Relaxed structures from a DFT study of SiH4 adsorbed on Ge(111), with one Cl on each top Ge atom

They can include metastable forms and reference structures, such as a clean host or a free molecule. Learned potentials proposed many of the starting structures, and made any amorphous part.

A slab (Cl9Ge54H13Si), relaxed in r2SCAN+rVV10 with the first 27 atoms held:
77
Lattice="11.9997 0 0 -5.9999 10.3921 0 0 0 28" pbc="T T F"
H 0 0 5
H 4 0 5
H 8 0 5
H -2 3.464 5
H 2 3.464 5
H 6 3.464 5
H -4 6.928 5
H 0 6.928 5
H 4 6.928 5
Ge 0 0 6.541
Ge 4 0 6.541
Ge 8 0 6.541
Ge -2 3.464 6.541
Ge 2 3.464 6.541
Ge 6 3.464 6.541
Ge -4 6.928 6.541
Ge 0 6.928 6.541
Ge 4 6.928 6.541
Ge 0 2.309 7.357
Ge 4 2.309 7.357
Ge 8 2.309 7.357
Ge -2 5.773 7.357
Ge 2 5.773 7.357
Ge 6 5.773 7.357
Ge -4 9.237 7.357
Ge 0 9.237 7.357
Ge 4 9.237 7.357
Ge 0.003 2.308 9.793
Ge 4.002 2.308 9.793
Ge 8.003 2.308 9.794
Ge -1.997 5.771 9.794
Ge 2.003 5.771 9.793
Ge 6.003 5.771 9.794
Ge -3.998 9.236 9.793
Ge 0.003 9.236 9.793
Ge 4.003 9.235 9.793
Ge 2.004 1.152 10.614
Ge 6.004 1.152 10.613
Ge 10.005 1.152 10.615
Ge 0.005 4.616 10.615
Ge 4.005 4.616 10.616
Ge 8.004 4.616 10.616
Ge -1.996 8.08 10.613
Ge 2.005 8.079 10.613
Ge 6.004 8.079 10.616
Ge 2.007 1.151 13.063
Ge 6.006 1.151 13.061
Ge 10.007 1.151 13.063
Ge 0.007 4.614 13.064
Ge 4.006 4.615 13.065
Ge 8.006 4.615 13.065
Ge -1.994 8.079 13.061
Ge 2.006 8.079 13.06
Ge 6.006 8.079 13.065
Ge -1.992 3.46 13.842
Ge 2.008 3.459 13.842
Ge 6.008 3.458 13.843
Ge -3.991 6.924 13.843
Ge 0.007 6.924 13.837
Ge 4.006 6.924 13.843
Ge -5.992 10.387 13.842
Ge -1.991 10.387 13.838
Ge 2.008 10.387 13.837
Cl 6.012 3.448 15.997
Cl -1.987 3.459 15.996
Cl 2.012 3.456 15.996
Cl -3.982 6.925 15.998
Cl 0.011 6.931 15.992
Cl 4.005 6.924 15.997
Cl -5.988 10.386 15.996
Cl -1.983 10.382 15.993
Cl 2.004 10.381 15.992
H 6.031 0.235 18.691
H 1.178 8.496 18.661
H -1.24 8.568 18.732
Si 0.004 9.231 19.188
H 0.049 9.232 20.669

A slab (Cl9Ge54H13Si), relaxed in r2SCAN+rVV10 with the first 27 atoms held:
77
Lattice="11.9997 0 0 -5.9999 10.3921 0 0 0 28" pbc="T T F"
H 0 0 5
H 4 0 5
H 8 0 5
H -2 3.464 5
H 2 3.464 5
H 6 3.464 5
H -4 6.928 5
H 0 6.928 5
H 4 6.928 5
Ge 0 0 6.541
Ge 4 0 6.541
Ge 8 0 6.541
Ge -2 3.464 6.541
Ge 2 3.464 6.541
Ge 6 3.464 6.541
Ge -4 6.928 6.541
Ge 0 6.928 6.541
Ge 4 6.928 6.541
Ge 0 2.309 7.357
Ge 4 2.309 7.357
Ge 8 2.309 7.357
Ge -2 5.773 7.357
Ge 2 5.773 7.357
Ge 6 5.773 7.357
Ge -4 9.237 7.357
Ge 0 9.237 7.357
Ge 4 9.237 7.357
Ge 0.003 2.307 9.793
Ge 4.003 2.306 9.793
Ge 8.002 2.307 9.793
Ge -1.997 5.771 9.793
Ge 2.003 5.771 9.793
Ge 6.003 5.771 9.792
Ge -3.997 9.235 9.793
Ge 0.002 9.236 9.793
Ge 4.002 9.235 9.792
Ge 2.004 1.151 10.614
Ge 6.004 1.152 10.616
Ge 10.004 1.151 10.614
Ge 0.004 4.615 10.613
Ge 4.004 4.615 10.612
Ge 8.004 4.615 10.612
Ge -1.995 8.08 10.613
Ge 2.004 8.08 10.612
Ge 6.004 8.079 10.611
Ge 2.005 1.15 13.063
Ge 6.006 1.151 13.065
Ge 10.005 1.15 13.062
Ge 0.005 4.615 13.061
Ge 4.005 4.613 13.06
Ge 8.005 4.614 13.06
Ge -1.993 8.079 13.061
Ge 2.005 8.079 13.06
Ge 6.006 8.079 13.057
Ge -1.993 3.459 13.838
Ge 2.007 3.459 13.839
Ge 6.007 3.461 13.841
Ge -3.992 6.923 13.834
Ge 0.008 6.923 13.838
Ge 4.008 6.923 13.832
Ge -5.994 10.386 13.838
Ge -1.993 10.387 13.84
Ge 2.007 10.386 13.84
Cl -1.99 3.456 15.993
Cl 2.012 3.457 15.993
Cl 6.011 3.47 15.995
Cl -3.996 6.923 15.988
Cl 0.012 6.921 15.993
Cl 4.013 6.923 15.988
Cl -1.992 10.382 15.995
Cl 2.016 10.381 15.995
Cl 6.009 10.37 15.993
H 6.894 8.582 18.627
H 6.011 6.329 18.664
H 4.517 8.218 18.904
Si 5.867 7.694 19.221
H 6.045 7.65 20.692

A slab (Cl9Ge54H13Si), relaxed in r2SCAN+rVV10 with the first 27 atoms held:
77
Lattice="11.9997 0 0 -5.9999 10.3921 0 0 0 28" pbc="T T F"
H 0 0 5
H 4 0 5
H 8 0 5
H -2 3.464 5
H 2 3.464 5
H 6 3.464 5
H -4 6.928 5
H 0 6.928 5
H 4 6.928 5
Ge 0 0 6.541
Ge 4 0 6.541
Ge 8 0 6.541
Ge -2 3.464 6.541
Ge 2 3.464 6.541
Ge 6 3.464 6.541
Ge -4 6.928 6.541
Ge 0 6.928 6.541
Ge 4 6.928 6.541
Ge 0 2.309 7.357
Ge 4 2.309 7.357
Ge 8 2.309 7.357
Ge -2 5.773 7.357
Ge 2 5.773 7.357
Ge 6 5.773 7.357
Ge -4 9.237 7.357
Ge 0 9.237 7.357
Ge 4 9.237 7.357
Ge 0.002 2.308 9.793
Ge 4.003 2.308 9.793
Ge 8.004 2.307 9.793
Ge -1.997 5.772 9.793
Ge 2.002 5.771 9.793
Ge 6.003 5.771 9.793
Ge -3.998 9.236 9.793
Ge 0.003 9.236 9.793
Ge 4.002 9.235 9.793
Ge 2.004 1.152 10.613
Ge 6.005 1.152 10.613
Ge 10.005 1.151 10.616
Ge 0.004 4.616 10.615
Ge 4.004 4.616 10.614
Ge 8.004 4.615 10.613
Ge -1.996 8.081 10.613
Ge 2.004 8.08 10.615
Ge 6.004 8.08 10.613
Ge 2.004 1.151 13.061
Ge 6.006 1.151 13.061
Ge 10.006 1.15 13.065
Ge 0.005 4.615 13.064
Ge 4.005 4.615 13.063
Ge 8.005 4.613 13.061
Ge -1.995 8.078 13.06
Ge 2.005 8.079 13.064
Ge 6.005 8.079 13.061
Ge -1.993 3.459 13.841
Ge 2.007 3.459 13.84
Ge 6.006 3.459 13.84
Ge -3.994 6.922 13.835
Ge 0.006 6.924 13.841
Ge 4.007 6.923 13.84
Ge -5.992 10.386 13.841
Ge -1.994 10.388 13.834
Ge 2.006 10.387 13.841
Cl 4.017 0.006 15.991
Cl -1.989 3.458 15.995
Cl 2.011 3.455 15.995
Cl 6.012 3.458 15.994
Cl -3.986 6.926 15.989
Cl 0 6.929 15.996
Cl 4.013 6.923 15.995
Cl -5.975 10.379 15.995
Cl 2.01 10.385 15.995
H -2.03 8.063 18.509
H -4.289 8.93 18.573
Si -2.957 8.976 19.219
H -2.429 10.36 19.162
H -3.079 8.555 20.635
